Relaxed point defects in CsAgHfSe3 (Cmcm)

Each is one defect in a periodic cell, named by the atoms that it adds and removes. Nearby atoms may have rearranged, and its site needn't be the most stable one. Unless it was free, the lattice is the bulk crystal's, which may come from another functional.

One Hf vacancy (Ag10Cs10Hf9Se30), relaxed in r2SCAN+rVV10:
59
Lattice="0 0 10.4787 -9.89 -7.9345 0 0 -15.869 20.9573" pbc="T T T"
Se -2.109 -1.858 0.406
Ag -8.474 -8.381 2.577
Cs -4 -4.012 2.581
Se -7.911 -9.736 4.71
Se -1.977 -1.801 4.709
Hf -5.934 -7.974 5.38
Se -3.977 -6.118 5.519
Hf 0.001 -0.199 5.519
Cs -7.887 -11.879 7.824
Se -9.888 -9.055 7.801
Se -5.97 -8.904 7.818
Ag -3.993 -7.199 7.83
Cs -2 -3.943 7.824
Ag -8.006 -7.227 7.868
Se -9.889 -14 10.116
Se -3.997 -6.088 10.127
Hf -1.988 -7.839 10.644
Hf -5.95 -7.986 10.653
Se -3.899 -9.759 10.779
Se -7.78 -9.788 10.883
Cs -9.889 -11.935 13.007
Ag -9.889 -16.567 13.077
Se -7.872 -14.899 13.096
Cs -5.888 -11.947 13.059
Ag -4.051 -8.64 13.073
Se -6.097 -7.03 13.102
Se -2.015 -6.964 13.096
Se -9.889 -17.712 15.359
Se -3.944 -9.783 15.356
Hf -7.91 -15.922 15.881
Hf -1.977 -7.988 15.882
Se -9.889 -14.052 15.995
Se -5.911 -14.052 15.997
Se -7.899 -16.819 18.324
Se -3.917 -16.838 18.296
Ag -1.881 -15.162 18.347
Ag -9.889 -15.124 18.305
Ag -5.894 -15.134 18.309
Cs -3.936 -11.876 18.283
Cs 0.001 -11.859 18.293
Se -1.988 -8.885 18.324
Se -7.953 -21.983 20.646
Se -5.89 -14.023 20.606
Se -1.932 -14.049 20.646
Hf -3.932 -15.924 21.132
Hf -7.896 -15.775 21.122
Se 0.001 -9.711 21.248
Se -5.989 -17.695 21.258
Se -9.884 -23.541 21.372
Ag -1.41 -16.316 23.532
Cs -7.939 -19.854 23.567
Ag -5.836 -16.574 23.551
Se -3.789 -14.965 23.581
Cs -1.949 -11.921 23.567
Se -5.943 -17.716 25.834
Hf -3.952 -15.907 26.336
Se -7.987 -22.04 26.471
Se -1.901 -14.105 26.472
Cs -5.951 -19.809 28.76
